Relaxed surfaces of Rb2SnF2Cl2 (Pnma)

Miller indices refer to the conventional cell with roughly a = 6.8 Å, b = 16.6 Å, c = 6.5 Å. A slab's termination, or an adsorbate's site, needn't be the most stable one. Unless it was free, the lattice is the bulk crystal's, which may come from another functional.

A (001) slab (16 Cl, 16 F, 16 Rb and 8 Sn atoms), relaxed in r2SCAN+rVV10 with the first 26 atoms held:
56
Lattice="6.6 0 0 0 16.7501 0 0 0 29.1774" pbc="T T F"
F 3.382 4.188 12.188
Cl 4.922 9.761 12.808
Cl 4.922 15.364 12.808
Rb 4.926 1.889 12.856
Sn 1.453 4.188 12.898
Rb 4.926 6.486 12.856
Rb 1.674 10.264 12.916
Sn 5.147 12.563 12.874
Rb 1.674 14.861 12.916
Cl 1.678 1.386 12.964
Cl 1.678 6.989 12.964
F 3.218 12.563 13.584
F 5.596 4.188 14.416
F 2.296 4.188 14.761
F 6.518 12.563 15.593
Cl 4.978 1.386 16.213
Cl 4.978 6.989 16.213
Rb 1.626 1.889 16.321
Sn 4.753 4.188 16.279
Rb 1.626 6.486 16.321
Rb 4.974 10.264 16.262
Sn 1.847 12.563 16.303
Rb 4.974 14.861 16.262
Cl 1.622 9.761 16.37
Cl 1.622 15.364 16.37
F 0.082 4.188 16.989
Sn 5.081 4.188 8.597
F 6.416 12.563 8.763
F 3.152 4.188 9.252
Sn 1.768 12.563 9.335
Cl 4.938 1.526 9.392
Cl 4.938 6.849 9.392
Rb 4.995 10.232 9.531
Rb 4.995 14.893 9.531
Rb 1.656 1.92 9.738
Rb 1.656 6.455 9.738
Cl 1.645 9.778 9.667
Cl 1.645 15.347 9.667
F 6.368 4.188 10.19
F 4.291 12.563 11.015
F 1.07 12.563 11.243
F 4.37 12.563 17.934
F 0.991 12.563 18.163
F 3.068 4.188 18.987
Rb 4.956 1.92 19.439
Rb 4.956 6.455 19.439
Cl 4.945 9.778 19.51
Cl 4.945 15.347 19.51
Rb 1.695 10.232 19.646
Rb 1.695 14.893 19.646
Cl 1.638 1.526 19.785
Cl 1.638 6.849 19.785
Sn 5.068 12.563 19.842
F 6.452 4.188 19.925
F 3.116 12.563 20.415
Sn 1.781 4.188 20.58
